Relaxed structures from a DFT study of interstitial H in amorphous Ga-Zn oxide (Ga:Zn = 1:2)

They can include metastable forms and reference structures, such as a clean host or a free molecule. Learned potentials proposed many of the starting structures, and made any amorphous part.

A periodic cell (Ga24HO84Zn48, charge -1), relaxed in r2SCAN:
157
Lattice="12.5407 0 0 0 12.5407 0 0 0 12.5407" pbc="T T T"
Zn 11.217 7.289 0.037
O 11.807 0.653 0.068
Zn 2.142 11.082 0.103
O 6.997 11.556 0.071
Ga 7.279 7.714 0.232
O 0.358 10.35 0.412
O 6.728 3.062 0.518
Zn 1.011 3.923 0.495
Ga 5.62 10.478 0.582
O 8.913 1.306 0.705
Ga 10.202 4.726 0.831
O 9.637 6.5 0.838
O 4.511 1.438 0.96
O 1.92 5.626 1.001
O 9.963 10.928 1.047
Ga 11.648 11.584 1.011
Zn 2.653 1.075 1.178
Ga 3.22 6.931 1.335
Zn 8.384 12.023 1.34
Zn 7.178 4.804 1.41
O 11.913 4.51 1.497
Zn 12.062 1.732 1.721
O 12.221 7.403 1.684
Zn 0.726 8.961 1.7
O 1.396 2.445 1.848
O 8.909 3.978 1.875
O 7.378 7.944 2.083
O 2.582 8.456 2.071
O 2.43 11.901 2.154
Ga 8.923 2.218 2.336
O 5.289 10.036 2.332
Zn 5.556 2.169 2.412
O 4.729 6.703 2.366
Ga 0.227 5.864 2.513
O 12.21 12.323 2.64
O 4.127 3.59 2.7
Zn 9.199 7.25 2.689
Ga 5.729 8.294 2.872
O 10.59 1.801 3.011
O 7.323 1.73 3.122
Zn 4.093 11.347 3.095
Ga 2.345 3.36 3.184
O 7.966 11.44 3.245
O 6.608 4.817 3.267
Ga 4.833 5.133 3.421
O 1.483 4.92 3.53
O 10.007 8.83 3.482
O 0.59 9.745 3.497
Ga 1.205 11.501 3.545
O 5.099 0.328 3.838
Zn 2.433 8.93 3.945
Ga 6.946 0.183 4.066
O 9.202 5.911 4.092
Ga 11.18 0.464 4.203
Zn 11.756 8.543 4.206
Ga 9.051 10.203 4.186
O 12.264 6.636 4.286
O 2.854 10.778 4.522
O 5.297 8.385 4.645
O 2.507 2.442 4.781
Ga 7.689 5.146 4.768
O 10.3 11.443 4.882
O 3.957 5.412 4.978
O 0.377 12.401 5.039
Zn 4.125 1.244 5.227
Zn 1.409 5.957 5.171
Zn 10.704 5.924 5.263
O 2.264 7.76 5.485
O 8.104 3.481 5.568
Zn 4.253 7.17 5.688
O 8.168 9.597 5.673
O 7.315 0.588 5.835
O 10.625 1.354 5.772
H 6.861 5.99 5.795
Zn 1.29 1.342 5.856
O 5.065 2.74 6.007
Zn 3.45 3.854 6.019
Zn 6.284 9.316 6.028
O 11.418 4.32 6.084
O 12.234 9.138 6.135
Zn 9.934 3.073 6.209
Zn 11.879 11.034 6.15
Zn 9.317 0.092 6.278
Ga 6.83 2.388 6.302
Zn 3.409 11.096 6.341
O 2.969 0.468 6.648
O 1.8 4.813 6.781
Ga 1.387 8.661 6.864
O 5.333 10.857 6.855
O 10.016 6.774 6.959
Zn 8.637 8.199 7.031
Ga 0.17 3.951 7.315
O 0.607 2.183 7.423
O 4.09 7.004 7.572
Zn 11.329 8.081 7.56
O 6.801 8.204 7.604
O 2.271 10.071 7.564
Zn 6.919 11.726 7.597
O 11.483 11.595 7.917
O 8.732 11.961 7.904
O 6.819 2.068 8.148
O 9.5 3.355 8.148
Zn 2.605 6.044 8.124
O 0.633 7.44 8.056
Zn 9.995 5.246 8.288
Zn 12.059 0.833 8.363
Ga 2.708 0.886 8.445
O 9.892 9.113 8.485
Ga 5.517 7.432 8.636
Zn 4.835 10.575 8.759
Ga 9.983 10.97 8.805
O 3.396 2.522 8.922
O 11.916 4.643 8.893
Zn 5.252 2.265 9.183
Ga 8.264 2.594 9.204
O 1.209 0.189 9.263
Zn 1.925 10.9 9.312
O 3.716 12.035 9.27
Zn 0.255 6.203 9.553
O 6.604 11.161 9.585
O 4.941 8.897 9.68
O 2.164 5.448 9.844
O 5.939 6.125 9.798
O 9.338 6.158 9.839
O 11.468 1.59 10.03
Zn 9.657 7.97 10.1
Zn 2.595 3.606 10.359
Zn 11.487 3.461 10.466
O 7.49 3.646 10.514
Zn 7.672 5.557 10.49
O 8.507 1.325 10.597
Zn 6.713 9.499 10.554
O 9.876 11.367 10.576
O 1.979 9.7 10.806
O 5.477 1.28 10.859
Zn 7.099 12.515 10.87
Zn 0.641 1.141 11.075
Zn 4.003 0 11.152
Zn 10.288 0.607 11.23
Zn 0.275 9.034 11.191
O 0.888 3.201 11.291
O 0.217 6.968 11.297
O 10.951 8.784 11.345
Zn 3.813 8.941 11.289
Zn 5.002 5.723 11.431
O 8.247 8.631 11.418
O 4.189 3.946 11.513
Zn 1.951 6.233 11.618
O 2.233 0.406 11.931
O 10.037 3.662 11.853
Zn 9.585 10.046 11.944
Ga 8.321 2.689 11.999
O 3.653 7.11 12.055
Ga 5.175 2.569 12.198
O 4.065 10.835 12.189
O 5.83 8.823 12.322
O 6.824 5.964 12.421

A periodic cell (Ga24HO84Zn48, charge -1), relaxed in HSE06:
157
Lattice="12.5407 0 0 0 12.5407 0 0 0 12.5407" pbc="T T T"
Zn 11.231 7.285 0.048
O 11.813 0.633 0.07
Zn 2.134 11.087 0.084
O 6.986 11.555 0.078
Ga 7.266 7.724 0.229
O 0.36 10.339 0.42
O 6.739 3.065 0.509
Zn 1.016 3.924 0.514
Ga 5.612 10.478 0.585
O 8.907 1.304 0.705
Ga 10.203 4.719 0.842
O 9.658 6.489 0.854
O 4.512 1.46 0.967
O 1.957 5.608 0.975
O 9.964 10.929 1.034
Ga 11.649 11.57 1.012
Zn 2.659 1.071 1.182
Ga 3.222 6.926 1.329
Zn 8.382 12.013 1.339
Zn 7.187 4.801 1.405
O 11.913 4.516 1.504
Zn 12.07 1.702 1.727
O 12.254 7.395 1.683
Zn 0.748 8.959 1.711
O 1.397 2.442 1.859
O 8.914 3.969 1.881
O 7.364 7.947 2.076
O 2.593 8.441 2.082
O 2.427 11.906 2.162
Ga 8.923 2.212 2.33
O 5.281 10.035 2.331
Zn 5.557 2.176 2.42
O 4.729 6.703 2.361
Ga 0.199 5.861 2.535
O 12.203 12.306 2.64
O 4.12 3.594 2.712
Zn 9.184 7.256 2.694
Ga 5.72 8.295 2.869
O 10.588 1.783 3.002
O 7.327 1.728 3.119
Zn 4.092 11.355 3.103
Ga 2.34 3.368 3.186
O 6.599 4.813 3.259
O 7.966 11.448 3.258
Ga 4.829 5.138 3.414
O 1.482 4.932 3.518
O 10.003 8.836 3.48
O 0.597 9.744 3.502
Ga 1.204 11.499 3.543
O 5.102 0.333 3.848
Zn 2.439 8.935 3.951
Ga 6.946 0.194 4.07
O 9.179 5.917 4.098
Ga 11.173 0.458 4.201
Zn 11.755 8.548 4.201
Ga 9.049 10.204 4.187
O 12.244 6.63 4.288
O 2.853 10.782 4.524
O 5.293 8.379 4.64
O 2.504 2.452 4.779
Ga 7.673 5.138 4.761
O 10.301 11.438 4.878
O 3.958 5.413 4.968
O 0.375 12.409 5.026
Zn 4.125 1.257 5.233
Zn 1.403 5.96 5.166
Zn 10.683 5.917 5.265
O 2.257 7.759 5.489
O 8.089 3.489 5.58
Zn 4.253 7.162 5.69
O 8.168 9.589 5.663
O 7.308 0.599 5.837
O 10.603 1.35 5.755
H 6.832 5.981 5.785
Zn 1.293 1.344 5.856
O 5.064 2.744 6.018
Zn 3.448 3.86 6.005
Zn 6.286 9.309 6.022
O 11.404 4.321 6.091
O 12.236 9.144 6.133
Zn 11.881 11.042 6.147
Zn 9.927 3.067 6.212
Zn 9.305 0.083 6.265
Ga 6.824 2.394 6.314
Zn 3.409 11.096 6.344
O 2.97 0.47 6.65
O 1.785 4.816 6.777
Ga 1.381 8.661 6.862
O 5.338 10.851 6.856
O 10.017 6.778 6.958
Zn 8.634 8.2 7.031
Ga 0.159 3.953 7.313
O 0.588 2.189 7.407
Zn 11.328 8.085 7.548
O 4.092 6.996 7.574
O 6.795 8.187 7.592
O 2.265 10.068 7.557
Zn 6.918 11.732 7.61
O 11.488 11.599 7.915
O 8.738 11.937 7.888
O 9.493 3.354 8.15
Zn 2.598 6.043 8.114
O 0.63 7.451 8.06
O 6.816 2.08 8.156
Zn 9.995 5.246 8.291
Zn 12.072 0.835 8.374
Ga 2.724 0.881 8.447
O 9.897 9.112 8.486
Ga 5.518 7.426 8.631
Zn 4.845 10.571 8.757
Ga 9.992 10.966 8.795
O 3.4 2.512 8.929
O 11.92 4.644 8.896
Zn 5.26 2.297 9.211
Ga 8.265 2.594 9.206
O 1.224 0.2 9.263
Zn 1.925 10.904 9.3
O 3.717 12.026 9.267
Zn 0.271 6.201 9.552
O 6.603 11.17 9.589
O 4.949 8.891 9.675
O 2.172 5.45 9.839
O 5.94 6.123 9.789
O 9.329 6.164 9.83
O 11.475 1.59 10.037
Zn 9.646 7.974 10.104
Zn 2.602 3.61 10.361
Zn 11.501 3.458 10.475
O 7.499 3.641 10.515
Zn 7.67 5.553 10.485
O 8.509 1.327 10.597
Zn 6.706 9.507 10.559
O 9.889 11.36 10.562
O 1.972 9.717 10.804
O 5.474 1.282 10.869
Zn 7.091 12.523 10.882
Zn 0.646 1.148 11.082
Zn 4.001 12.538 11.147
Zn 10.294 0.597 11.22
Zn 0.277 9.024 11.198
O 0.897 3.206 11.303
O 0.231 6.973 11.293
O 10.95 8.767 11.35
Zn 3.81 8.949 11.279
Zn 5.007 5.731 11.427
O 8.239 8.636 11.421
O 4.214 3.941 11.494
Zn 1.964 6.236 11.612
O 2.239 0.409 11.935
O 10.039 3.663 11.863
Zn 9.597 10.042 11.932
Ga 8.331 2.687 11.997
O 3.659 7.123 12.054
Ga 5.184 2.572 12.203
O 4.065 10.835 12.19
O 5.83 8.834 12.321
O 6.83 5.975 12.421

A periodic cell (Ga24HO84Zn48, charge +1), relaxed in r2SCAN:
157
Lattice="12.5407 0 0 0 12.5407 0 0 0 12.5407" pbc="T T T"
Zn 11.212 7.227 0.018
O 11.852 0.614 0.088
Zn 2.17 11.039 0.138
O 6.986 11.495 0.134
Ga 7.335 7.64 0.256
O 6.829 3.059 0.368
O 0.39 10.297 0.41
O 8.911 1.216 0.534
Zn 1 3.913 0.519
Ga 5.612 10.402 0.626
O 9.588 6.46 0.833
Ga 10.147 4.698 0.901
O 4.511 1.441 1.026
O 1.921 5.604 1.026
O 10.029 10.867 1.02
Ga 11.706 11.54 1.026
Zn 2.641 1.055 1.193
Zn 7.054 4.77 1.243
Zn 8.438 11.887 1.32
Ga 3.227 6.916 1.351
O 11.873 4.485 1.519
Zn 12.101 1.683 1.746
O 12.177 7.364 1.681
Zn 0.701 8.912 1.723
O 1.402 2.441 1.871
O 8.902 3.926 2.116
O 7.403 7.886 2.097
O 2.574 8.439 2.069
Ga 8.916 2.052 2.172
O 2.458 11.885 2.167
O 4.739 6.693 2.39
O 5.316 10.008 2.384
Ga 0.215 5.852 2.536
Zn 5.416 2.095 2.583
Zn 9.276 7.342 2.65
O 12.242 12.294 2.659
O 4.123 3.608 2.751
O 10.546 1.7 2.946
Ga 5.769 8.264 2.911
O 7.306 1.717 3.009
O 6.619 4.809 3.117
Zn 4.112 11.326 3.113
Ga 2.332 3.363 3.213
O 8.029 11.412 3.22
Ga 4.862 5.143 3.462
O 10.081 8.866 3.466
O 0.613 9.74 3.507
O 1.49 4.93 3.561
Ga 1.239 11.491 3.568
O 5.129 0.332 3.84
Ga 8.245 4.552 3.895
Zn 2.44 8.922 3.94
Ga 6.995 0.165 3.971
O 9.291 5.983 4.045
Ga 11.178 0.414 4.196
Ga 9.101 10.195 4.205
O 12.274 6.654 4.301
Zn 11.794 8.565 4.263
O 2.884 10.768 4.54
O 5.369 8.38 4.688
O 2.524 2.443 4.809
O 10.354 11.399 4.919
O 4.108 5.441 5.064
O 0.419 12.399 5.06
Zn 4.144 1.249 5.249
Zn 1.379 5.967 5.206
Zn 10.726 5.981 5.313
O 8.211 3.515 5.406
O 2.257 7.757 5.479
O 7.439 0.681 5.679
O 10.616 1.316 5.739
Zn 4.233 7.24 5.708
O 8.208 9.566 5.659
O 5.145 2.804 5.814
Zn 1.323 1.334 5.907
Zn 3.47 3.871 5.993
Zn 6.332 9.396 6.04
Ga 6.888 2.461 6.136
O 11.443 4.352 6.087
Zn 10.028 3.042 6.164
O 12.27 9.143 6.189
Zn 11.985 11.03 6.169
Zn 3.408 11.108 6.358
Zn 9.499 12.499 6.447
O 3.041 0.493 6.686
O 1.826 4.819 6.793
O 5.387 10.977 6.845
Ga 1.432 8.636 6.902
O 10.028 6.786 6.981
Zn 8.646 8.204 7.034
Ga 0.19 3.966 7.325
Zn 6.749 12.299 7.272
O 0.601 2.203 7.434
O 3.995 7.162 7.598
Zn 11.351 8.079 7.596
O 6.788 8.184 7.567
O 2.275 10.089 7.565
O 11.276 11.752 7.811
O 8.515 11.815 7.93
O 6.788 1.855 7.968
O 9.454 3.321 8.039
O 0.642 7.427 8.082
Zn 2.64 6.029 8.153
Zn 9.991 5.212 8.256
Zn 12.123 0.851 8.408
Ga 2.874 0.887 8.503
O 9.892 9.101 8.508
Ga 5.487 7.465 8.61
Zn 5.001 10.597 8.718
Ga 9.94 10.946 8.813
O 11.889 4.622 8.907
Ga 8.249 2.447 9.015
O 3.564 2.521 8.979
H 7.526 11.226 9.129
O 1.301 0.201 9.24
Zn 2.012 10.896 9.331
O 3.816 11.979 9.301
Zn 5.464 2.557 9.407
Zn 0.276 6.17 9.553
O 5.816 6.074 9.707
O 5.02 8.948 9.702
O 9.239 6.088 9.783
O 6.766 11.117 9.754
O 2.18 5.402 9.856
O 11.478 1.567 10.081
Zn 9.649 7.878 10.09
O 7.253 3.521 10.195
Zn 7.552 5.469 10.321
Zn 2.619 3.562 10.361
O 8.522 1.307 10.485
Zn 11.526 3.439 10.488
O 9.836 11.361 10.575
Zn 6.72 9.361 10.664
O 1.996 9.665 10.793
O 5.512 1.24 10.928
Zn 7.103 0.038 11.079
Zn 0.675 1.114 11.097
Zn 0.308 8.969 11.187
Zn 4.027 12.51 11.182
Zn 10.303 0.573 11.289
O 0.898 3.185 11.312
O 0.219 6.901 11.31
O 10.974 8.711 11.293
Zn 3.8 8.921 11.275
Zn 4.945 5.73 11.392
O 4.237 3.905 11.513
O 8.296 8.569 11.451
Zn 1.952 6.183 11.637
Ga 8.294 2.666 11.813
O 2.262 0.371 11.947
O 9.906 3.687 11.885
Zn 9.658 9.986 11.916
O 3.642 7.097 12.059
O 4.088 10.787 12.202
Ga 5.174 2.53 12.265
O 6.82 5.935 12.295
O 5.856 8.746 12.382

A periodic cell (Ga24HO84Zn48, charge +1), relaxed in HSE06:
157
Lattice="12.5407 0 0 0 12.5407 0 0 0 12.5407" pbc="T T T"
Zn 11.228 7.223 0.035
O 11.855 0.596 0.09
Zn 2.162 11.047 0.114
O 6.978 11.499 0.139
Ga 7.316 7.658 0.251
O 6.838 3.065 0.366
O 0.391 10.289 0.418
O 8.906 1.218 0.545
Zn 1.007 3.915 0.538
Ga 5.604 10.411 0.627
Ga 10.151 4.69 0.92
O 9.612 6.447 0.857
O 4.511 1.467 1.018
O 1.967 5.58 0.993
O 10.026 10.871 1.009
Ga 11.705 11.527 1.027
Zn 2.648 1.055 1.193
Zn 7.065 4.775 1.238
Ga 3.231 6.909 1.342
Zn 8.434 11.881 1.323
O 11.875 4.488 1.534
O 12.22 7.356 1.681
Zn 0.731 8.911 1.729
Zn 12.109 1.656 1.751
O 1.404 2.438 1.882
O 8.908 3.92 2.134
O 7.385 7.895 2.089
O 2.591 8.422 2.082
Ga 8.92 2.051 2.178
O 2.452 11.892 2.171
O 4.74 6.691 2.383
O 5.306 10.011 2.377
Zn 5.419 2.095 2.577
Ga 0.185 5.848 2.563
Zn 9.245 7.339 2.664
O 12.233 12.278 2.659
O 4.12 3.607 2.768
O 10.548 1.684 2.941
Ga 5.753 8.268 2.904
O 7.311 1.718 3.009
O 6.614 4.809 3.11
Zn 4.109 11.336 3.117
Ga 2.329 3.372 3.213
O 8.026 11.421 3.232
O 1.494 4.946 3.546
Ga 4.862 5.146 3.452
O 10.067 8.865 3.468
O 0.619 9.737 3.51
Ga 1.236 11.488 3.563
O 5.13 0.341 3.841
Ga 8.226 4.546 3.901
Zn 2.446 8.926 3.946
Ga 6.994 0.177 3.974
O 9.26 5.98 4.058
Ga 11.171 0.407 4.195
Ga 9.096 10.196 4.206
O 12.249 6.643 4.306
Zn 11.789 8.566 4.25
O 2.881 10.774 4.538
O 5.354 8.38 4.678
O 2.518 2.455 4.807
O 10.353 11.393 4.915
O 0.416 12.403 5.047
O 4.119 5.438 5.055
Zn 4.141 1.265 5.249
Zn 1.37 5.97 5.201
Zn 10.701 5.965 5.316
O 8.195 3.513 5.41
O 2.252 7.754 5.482
O 7.42 0.689 5.682
O 10.598 1.31 5.726
Zn 4.233 7.229 5.711
O 8.205 9.564 5.653
O 5.141 2.802 5.847
Zn 1.323 1.336 5.9
Zn 3.469 3.878 5.982
Zn 6.331 9.379 6.033
O 11.432 4.343 6.09
Ga 6.882 2.464 6.153
Zn 10.018 3.033 6.17
O 12.271 9.146 6.183
Zn 11.985 11.033 6.162
Zn 3.405 11.108 6.358
Zn 9.511 12.484 6.452
O 3.038 0.494 6.683
O 1.812 4.821 6.788
O 5.387 10.966 6.846
Ga 1.425 8.635 6.897
O 10.028 6.787 6.981
Zn 8.642 8.199 7.031
Ga 0.181 3.964 7.321
Zn 6.761 12.279 7.257
O 0.583 2.203 7.418
O 6.783 8.156 7.547
O 4.001 7.152 7.6
Zn 11.348 8.082 7.58
O 2.267 10.085 7.555
O 11.269 11.753 7.804
O 8.517 11.798 7.929
O 6.796 1.865 7.979
O 9.444 3.321 8.042
Zn 2.632 6.028 8.141
O 0.639 7.437 8.083
Zn 9.99 5.211 8.261
Zn 12.129 0.85 8.416
Ga 2.872 0.881 8.498
O 9.897 9.097 8.509
Ga 5.489 7.46 8.605
Zn 5.008 10.601 8.72
Ga 9.943 10.938 8.807
O 11.895 4.622 8.906
O 3.558 2.506 8.984
Ga 8.247 2.456 9.028
H 7.531 11.241 9.132
O 1.305 0.203 9.238
Zn 2.012 10.895 9.318
O 3.814 11.978 9.295
Zn 5.46 2.543 9.4
Zn 0.291 6.168 9.552
O 5.826 6.08 9.703
O 5.032 8.947 9.693
O 6.772 11.13 9.75
O 2.187 5.404 9.849
O 9.238 6.093 9.78
O 11.483 1.569 10.086
Zn 9.641 7.883 10.098
O 7.268 3.521 10.213
Zn 7.556 5.469 10.324
Zn 2.629 3.568 10.363
O 8.526 1.313 10.493
Zn 11.546 3.438 10.493
O 9.852 11.354 10.563
Zn 6.72 9.379 10.665
O 1.991 9.683 10.794
O 5.511 1.245 10.93
Zn 7.101 0.046 11.085
Zn 0.676 1.121 11.103
Zn 0.311 8.959 11.194
Zn 4.024 12.514 11.176
Zn 10.309 0.566 11.281
O 0.905 3.19 11.323
O 0.234 6.907 11.306
O 10.974 8.694 11.304
Zn 3.803 8.933 11.263
Zn 4.952 5.74 11.386
O 4.255 3.908 11.499
O 8.288 8.576 11.455
Zn 1.967 6.187 11.629
Ga 8.306 2.667 11.822
O 2.265 0.377 11.947
O 9.912 3.686 11.906
Zn 9.67 9.984 11.908
O 3.651 7.113 12.055
O 4.089 10.795 12.2
Ga 5.188 2.541 12.257
O 6.825 5.951 12.301
O 5.854 8.766 12.376

A periodic cell (Ga24HO84Zn48, charge +1), relaxed in r2SCAN:
157
Lattice="12.5407 0 0 0 12.5407 0 0 0 12.5407" pbc="T T T"
O 11.854 0.575 0.082
Zn 11.24 7.269 0.1
Zn 2.179 11.073 0.133
O 7.004 11.521 0.053
Ga 7.314 7.666 0.242
O 6.869 3.075 0.302
O 0.397 10.313 0.394
O 8.97 1.251 0.544
Zn 0.993 3.954 0.604
Ga 5.641 10.449 0.6
O 4.546 1.466 0.927
O 9.613 6.506 0.895
Ga 10.188 4.751 1.031
Ga 11.682 11.517 1.026
O 1.872 5.678 1.075
O 10.009 10.82 1.065
Zn 2.677 1.096 1.16
Zn 7.047 4.769 1.207
Zn 8.435 11.945 1.246
Ga 3.224 6.947 1.341
O 11.909 4.561 1.628
Zn 12.115 1.67 1.697
Zn 0.769 8.958 1.704
O 12.152 7.47 1.78
O 1.406 2.438 1.886
O 8.872 3.946 2.12
O 7.387 7.916 2.08
O 2.605 8.459 2.11
O 2.464 11.921 2.149
Ga 8.915 2.071 2.176
O 4.743 6.673 2.331
O 5.328 10.027 2.359
Zn 5.394 2.105 2.519
Ga 0.256 5.934 2.572
O 12.239 12.301 2.635
O 4.089 3.605 2.747
Zn 9.211 7.396 2.708
Ga 5.725 8.263 2.849
O 10.573 1.763 2.903
O 7.29 1.823 3.019
O 6.588 4.854 3.087
Zn 4.117 11.338 3.099
Ga 2.306 3.368 3.235
O 8.046 11.587 3.155
Ga 4.828 5.147 3.445
O 0.594 9.779 3.479
O 1.471 4.939 3.611
Ga 1.25 11.526 3.555
O 5.096 0.384 3.791
Ga 8.186 4.533 3.886
O 9.85 8.841 3.859
Ga 6.972 0.267 3.987
O 9.303 5.925 3.995
Zn 2.406 8.949 3.982
Ga 11.204 0.481 4.14
Zn 11.758 8.643 4.226
O 12.276 6.707 4.334
Ga 9.003 10.419 4.284
O 2.877 10.79 4.525
O 5.323 8.271 4.623
O 2.473 2.446 4.822
O 10.346 11.541 4.934
O 4.037 5.428 5.04
O 0.423 12.451 5.025
Zn 1.383 5.992 5.238
Zn 10.728 5.992 5.248
Zn 4.101 1.206 5.257
O 8.134 3.565 5.442
O 2.212 7.776 5.516
O 10.76 1.507 5.643
H 9.618 8.04 5.572
O 7.316 0.735 5.72
Zn 4.177 7.214 5.719
O 7.889 10.232 5.715
Zn 1.254 1.388 5.928
O 5.05 2.777 5.861
Zn 3.417 3.848 5.971
Zn 6.272 9.249 5.959
Zn 9.944 3.116 6.131
O 12.271 9.276 6.117
Ga 6.806 2.478 6.197
Zn 12.001 11.152 6.181
O 9.849 7.482 6.352
Zn 3.397 11.062 6.378
Zn 9.687 0.231 6.525
O 11.174 4.64 6.524
O 2.95 0.463 6.67
O 1.738 4.81 6.823
O 5.312 10.822 6.807
Ga 1.336 8.636 6.928
Zn 7.098 11.657 6.936
O 6.632 7.989 7.427
O 0.488 2.231 7.455
Ga 0.126 3.999 7.466
Zn 11.181 8.475 7.523
O 3.895 7.099 7.602
O 2.209 10.074 7.565
Zn 8.442 7.796 7.701
O 11.202 11.769 7.828
O 8.588 12.275 7.955
O 6.743 2.312 8.05
O 9.602 3.068 8.055
O 0.314 7.58 8.088
Zn 2.742 5.811 8.195
Zn 10.055 4.902 8.424
Ga 2.716 0.825 8.479
Zn 12.033 0.865 8.47
Ga 5.346 7.502 8.632
O 9.708 9.214 8.564
Zn 5.125 10.736 8.747
Ga 9.709 11.098 8.836
O 3.341 2.496 8.94
Zn 5.205 2.238 9.11
Ga 8.27 2.432 9.066
O 11.918 4.632 9.112
O 9.075 6.418 9.123
O 1.192 0.122 9.249
Zn 2.019 10.84 9.334
O 3.76 12.001 9.283
Zn 0.284 6.306 9.524
O 6.835 11.025 9.624
O 5.791 6.111 9.698
O 4.962 8.976 9.674
O 2.123 5.386 9.879
Zn 9.735 7.927 10.148
O 11.486 1.602 10.153
Zn 7.558 5.613 10.221
O 7.893 3.773 10.309
Zn 2.607 3.544 10.445
O 8.483 1.313 10.536
Zn 6.736 9.451 10.639
O 9.832 11.387 10.621
Zn 11.609 3.441 10.702
O 5.519 1.267 10.789
O 2.006 9.65 10.822
Zn 7.14 12.459 10.833
Zn 0.666 1.063 11.111
Zn 0.31 8.992 11.215
Zn 4.056 12.514 11.162
Zn 10.277 0.598 11.319
O 0.202 6.915 11.348
O 10.974 8.733 11.35
Zn 3.83 8.942 11.274
O 0.943 3.16 11.43
Zn 4.966 5.736 11.406
O 8.3 8.521 11.425
O 4.249 3.924 11.501
Zn 1.936 6.2 11.649
Ga 8.425 2.74 11.828
O 2.284 0.388 11.927
Zn 9.6 10.006 11.926
O 10.098 3.699 12.045
O 3.633 7.096 12.053
Ga 5.246 2.531 12.151
O 4.093 10.815 12.207
O 6.848 5.963 12.262
O 5.858 8.779 12.355

A periodic cell (Ga24HO84Zn48, charge +1), relaxed in HSE06:
157
Lattice="12.5407 0 0 0 12.5407 0 0 0 12.5407" pbc="T T T"
O 11.857 0.563 0.083
Zn 11.245 7.269 0.111
Zn 2.173 11.077 0.115
O 6.995 11.528 0.069
Ga 7.294 7.682 0.239
O 6.879 3.086 0.29
O 0.396 10.305 0.404
O 8.968 1.256 0.552
Zn 1.005 3.949 0.617
Ga 5.633 10.456 0.603
O 4.546 1.489 0.93
O 9.631 6.491 0.913
Ga 10.196 4.742 1.046
Ga 11.683 11.511 1.026
O 1.891 5.669 1.059
O 10.01 10.828 1.053
Zn 2.683 1.09 1.163
Zn 7.061 4.773 1.2
Ga 3.224 6.945 1.339
Zn 8.434 11.946 1.251
O 11.914 4.559 1.636
Zn 12.12 1.651 1.702
Zn 0.781 8.959 1.718
O 12.18 7.461 1.776
O 1.41 2.436 1.894
O 8.88 3.943 2.136
O 7.372 7.922 2.074
O 2.608 8.443 2.125
Ga 8.919 2.072 2.179
O 2.459 11.923 2.156
O 4.74 6.676 2.33
O 5.317 10.027 2.356
Zn 5.394 2.103 2.525
Ga 0.252 5.929 2.576
O 12.233 12.29 2.636
Zn 9.183 7.388 2.718
O 4.087 3.606 2.759
Ga 5.714 8.268 2.85
O 10.574 1.75 2.899
O 7.296 1.824 3.019
O 6.584 4.851 3.077
Zn 4.114 11.345 3.108
Ga 2.307 3.372 3.236
O 8.051 11.601 3.163
Ga 4.828 5.151 3.433
O 0.593 9.779 3.488
O 1.481 4.948 3.6
Ga 1.247 11.524 3.552
O 5.101 0.389 3.795
Ga 8.168 4.527 3.89
O 9.844 8.84 3.858
Ga 6.974 0.278 3.989
O 9.27 5.924 4.011
Zn 2.404 8.953 3.991
Ga 11.198 0.474 4.138
Zn 11.754 8.639 4.227
O 12.264 6.695 4.329
Ga 9.001 10.419 4.277
O 2.871 10.793 4.527
O 5.316 8.27 4.62
O 2.474 2.454 4.82
O 10.349 11.531 4.925
O 4.05 5.424 5.03
O 0.42 12.456 5.013
Zn 1.375 5.992 5.232
Zn 10.714 5.985 5.242
Zn 4.106 1.217 5.264
O 8.121 3.561 5.442
O 2.207 7.772 5.523
O 10.735 1.498 5.629
H 9.622 8.04 5.561
O 7.295 0.742 5.723
Zn 4.176 7.202 5.717
O 7.875 10.231 5.689
Zn 1.259 1.388 5.92
O 5.051 2.775 5.89
Zn 3.422 3.853 5.955
Zn 6.27 9.239 5.962
Zn 9.937 3.109 6.134
O 12.275 9.277 6.118
Ga 6.804 2.481 6.215
Zn 12.003 11.153 6.171
O 9.854 7.486 6.339
Zn 3.393 11.06 6.381
Zn 9.695 0.206 6.523
O 11.168 4.634 6.516
O 2.948 0.465 6.67
O 1.726 4.812 6.82
O 5.308 10.811 6.812
Ga 1.333 8.633 6.928
Zn 7.096 11.65 6.913
O 0.473 2.235 7.434
O 6.639 7.976 7.425
Ga 0.118 3.999 7.457
Zn 11.185 8.466 7.513
O 3.906 7.083 7.601
O 2.202 10.068 7.562
Zn 8.448 7.769 7.689
O 11.206 11.774 7.819
O 8.59 12.238 7.941
O 6.747 2.328 8.065
O 9.591 3.068 8.053
O 0.319 7.581 8.091
Zn 2.733 5.811 8.185
Zn 10.058 4.896 8.423
Ga 2.72 0.824 8.477
Zn 12.042 0.869 8.474
Ga 5.352 7.494 8.625
O 9.717 9.209 8.557
Zn 5.125 10.732 8.75
Ga 9.72 11.089 8.827
O 3.339 2.488 8.943
Zn 5.205 2.249 9.122
Ga 8.271 2.444 9.078
O 11.919 4.631 9.104
O 9.077 6.418 9.119
O 1.2 0.132 9.248
Zn 2.018 10.845 9.325
O 3.759 12.002 9.278
Zn 0.289 6.3 9.528
O 6.815 11.04 9.644
O 5.796 6.107 9.693
O 4.968 8.963 9.668
O 2.129 5.394 9.877
Zn 9.712 7.944 10.146
O 11.489 1.604 10.155
Zn 7.559 5.613 10.22
O 7.933 3.784 10.318
Zn 2.614 3.553 10.444
O 8.483 1.32 10.54
Zn 6.726 9.461 10.643
O 9.851 11.381 10.606
Zn 11.621 3.439 10.706
O 5.512 1.276 10.797
O 1.998 9.67 10.824
Zn 7.13 12.471 10.848
Zn 0.667 1.07 11.117
Zn 0.306 8.991 11.224
Zn 4.051 12.515 11.156
Zn 10.283 0.592 11.309
O 0.212 6.929 11.343
Zn 3.826 8.952 11.264
O 0.95 3.168 11.435
Zn 4.969 5.745 11.401
O 8.289 8.53 11.43
O 10.967 8.718 11.355
O 4.263 3.927 11.494
Zn 1.942 6.211 11.646
Ga 8.44 2.74 11.834
O 2.285 0.391 11.93
Zn 9.611 10.007 11.918
O 10.108 3.693 12.062
O 3.636 7.108 12.056
Ga 5.253 2.539 12.155
O 4.094 10.819 12.206
O 6.848 5.978 12.265
O 5.852 8.794 12.356
